Relaxed point defects in Fe2GeSi (P4/mmm)

Each is one defect in a periodic cell, named by the atoms that it adds and removes. Nearby atoms may have rearranged, and its site needn't be the most stable one. Unless it was free, the lattice is the bulk crystal's, which may come from another functional.

One interstitial C atom (CFe32Ge16Si16, net moment 4.3 μB), relaxed in r2SCAN with the lattice free:
65
Lattice="-5.6509 -5.5931 -5.6175 -5.6509 -5.5931 5.6175 -5.6509 5.5931 5.6175" pbc="T T T"
Si -7.428 -4.203 -2.814
C -5.648 -4.203 -2.814
Fe -8.553 -5.617 -1.447
Fe -8.553 -2.79 -1.447
Fe -5.648 -2.738 -1.42
Ge -9.893 -7.009 0.006
Ge -9.905 -4.203 0.013
Ge -7.076 -4.203 -0.004
Ge -9.893 -1.397 0.006
Ge -7.055 -1.416 -0.016
Ge -4.242 -1.416 -0.016
Fe -11.299 -8.331 1.41
Fe -11.299 -0.076 1.41
Fe -8.395 -0.024 1.437
Fe -5.648 -0.016 1.444
Fe -2.902 -0.024 1.437
Fe -11.299 -5.575 1.457
Fe -8.468 -5.596 1.451
Fe -11.299 -2.832 1.457
Fe -8.468 -2.811 1.451
Fe -5.648 -2.814 1.466
Si -12.75 -6.973 2.804
Si -9.849 -6.973 2.804
Si -12.712 -4.203 2.804
Si -9.886 -4.203 2.804
Si -7.051 -4.203 2.804
Si -12.75 -1.434 2.804
Si -9.849 -1.434 2.804
Si -7.033 -1.429 2.804
Si -4.264 -1.429 2.804
Si -9.52 1.39 2.804
Si -6.977 1.39 2.804
Si -4.32 1.39 2.804
Fe -5.648 -2.814 4.141
Fe -14.131 -5.596 4.156
Fe -11.299 -5.575 4.15
Fe -8.468 -5.596 4.156
Fe -14.131 -2.811 4.156
Fe -11.299 -2.832 4.15
Fe -8.468 -2.811 4.156
Fe -11.299 -0.076 4.198
Fe -8.395 -0.024 4.17
Fe -5.648 -0.016 4.163
Fe -8.395 2.803 4.17
Fe -5.648 2.795 4.163
Ge -15.523 -4.203 5.611
Ge -12.694 -4.203 5.595
Ge -9.905 -4.203 5.595
Ge -7.076 -4.203 5.611
Ge -12.706 -1.397 5.601
Ge -9.893 -1.397 5.601
Ge -7.055 -1.416 5.624
Ge -9.872 1.39 5.614
Ge -7.043 1.39 5.63
Ge -7.055 4.196 5.624
Fe -14.046 -2.79 7.055
Fe -11.299 -2.798 7.062
Fe -8.553 -2.79 7.055
Fe -11.299 0 7.084
Fe -8.48 -0.002 7.069
Fe -8.48 2.782 7.069
Si -12.684 -1.385 8.421
Si -9.915 -1.385 8.421
Si -9.896 1.39 8.421
Fe -11.299 0 9.759

One interstitial He atom (Fe32Ge16HeSi16, net moment 2 μB), relaxed in r2SCAN with the lattice free:
65
Lattice="-5.594 -5.6259 -5.6469 -5.594 -5.6259 5.6469 -5.594 5.6259 5.6469" pbc="T T T"
He -5.594 -4.219 -4.234
Si -7.138 -4.219 -2.691
Fe -5.594 -5.611 -1.486
Fe -5.594 -2.828 -1.486
Fe -8.426 -5.644 -1.441
Fe -8.426 -2.795 -1.441
Ge -9.8 -7.019 -0.017
Ge -9.802 -4.219 0
Ge -6.989 -4.219 0.001
Ge -4.199 -4.219 0.001
Ge -9.8 -1.42 -0.017
Ge -6.991 -1.405 -0.009
Ge -4.197 -1.405 -0.009
Fe -8.376 -5.629 1.45
Fe -8.376 -2.81 1.45
Fe -5.594 -2.803 1.443
Fe -2.812 -2.81 1.45
Fe -8.417 -8.449 1.471
Fe -11.188 -8.169 1.474
Fe -11.188 -5.55 1.464
Fe -11.188 -2.889 1.464
Fe -11.188 -0.27 1.474
Fe -8.417 0.01 1.471
Fe -5.594 0.003 1.451
Fe -2.771 0.01 1.471
Si -12.588 -6.993 2.824
Si -9.788 -6.993 2.824
Si -12.578 -4.219 2.805
Si -9.798 -4.219 2.805
Si -6.99 -4.219 2.788
Si -4.198 -4.219 2.788
Si -12.588 -1.446 2.824
Si -9.788 -1.446 2.824
Si -6.99 -1.403 2.805
Si -4.198 -1.403 2.805
Si -6.982 1.406 2.81
Si -4.206 1.406 2.81
Si -9.644 1.406 2.956
Fe -13.958 -5.64 4.143
Fe -8.418 -5.64 4.143
Fe -13.958 -2.799 4.143
Fe -8.418 -2.799 4.143
Fe -11.188 -5.623 4.194
Fe -5.594 -5.625 4.157
Fe -11.188 -2.816 4.194
Fe -5.594 -2.814 4.157
Fe -8.357 -0.018 4.206
Fe -5.594 0.009 4.151
Fe -8.357 2.831 4.206
Fe -5.594 2.804 4.151
Ge -15.276 -4.219 5.493
Ge -7.1 -4.219 5.493
Ge -12.58 -4.219 5.645
Ge -9.797 -4.219 5.645
Ge -12.585 -1.408 5.638
Ge -9.791 -1.408 5.638
Ge -6.983 -1.393 5.63
Ge -6.98 1.406 5.647
Ge -6.983 4.206 5.63
Fe -11.188 -2.816 7.098
Fe -8.365 -2.823 7.118
Fe -11.188 -0.01 7.09
Fe -8.406 -0.003 7.097
Si -12.584 -1.41 8.452
Si -9.792 -1.41 8.452

One interstitial N atom (Fe32Ge16NSi16, net moment 3.9 μB), relaxed in r2SCAN with the lattice free:
65
Lattice="-5.6252 -5.6063 -5.6327 -5.6252 -5.6063 5.6327 -5.6252 5.6063 5.6327" pbc="T T T"
Si -7.363 -4.213 -2.821
N -5.623 -4.213 -2.821
Fe -8.481 -5.627 -1.457
Fe -8.481 -2.8 -1.457
Fe -5.623 -2.728 -1.411
Ge -9.847 -7.018 -0.003
Ge -9.852 -4.213 0.006
Ge -7.036 -4.213 0.01
Ge -9.847 -1.409 -0.003
Ge -7.023 -1.412 -0.007
Ge -4.222 -1.412 -0.007
Fe -11.248 -8.334 1.401
Fe -11.248 -0.093 1.401
Fe -8.39 -0.021 1.447
Fe -2.855 -0.021 1.447
Fe -11.248 -5.585 1.458
Fe -8.429 -5.61 1.455
Fe -11.248 -2.842 1.458
Fe -8.429 -2.817 1.455
Fe -5.623 -2.815 1.476
Fe -5.623 -0.011 1.454
Si -12.682 -6.974 2.811
Si -9.815 -6.974 2.811
Si -12.653 -4.213 2.811
Si -9.843 -4.213 2.811
Si -7.019 -4.213 2.811
Si -12.682 -1.453 2.811
Si -9.815 -1.453 2.811
Si -7.011 -1.426 2.811
Si -4.235 -1.426 2.811
Si -9.508 1.393 2.811
Si -6.96 1.393 2.811
Si -4.286 1.393 2.811
Fe -5.623 -2.815 4.147
Fe -14.067 -5.61 4.167
Fe -11.248 -5.585 4.165
Fe -8.429 -5.61 4.167
Fe -14.067 -2.817 4.167
Fe -11.248 -2.842 4.165
Fe -8.429 -2.817 4.167
Fe -11.248 -0.093 4.222
Fe -8.39 -0.021 4.176
Fe -5.623 -0.011 4.169
Fe -8.39 2.807 4.176
Fe -5.623 2.797 4.169
Ge -15.461 -4.213 5.613
Ge -12.644 -4.213 5.616
Ge -9.852 -4.213 5.616
Ge -7.036 -4.213 5.613
Ge -12.649 -1.409 5.626
Ge -9.847 -1.409 5.626
Ge -7.023 -1.412 5.63
Ge -9.835 1.393 5.643
Ge -7.019 1.393 5.639
Ge -7.023 4.198 5.63
Fe -14.016 -2.8 7.08
Fe -11.248 -2.809 7.086
Fe -8.481 -2.799 7.08
Fe -11.248 -0.005 7.108
Fe -8.441 -0.003 7.088
Fe -8.441 2.789 7.088
Si -12.636 -1.394 8.444
Si -9.86 -1.394 8.444
Si -9.851 1.393 8.444
Fe -11.248 -0.005 9.78
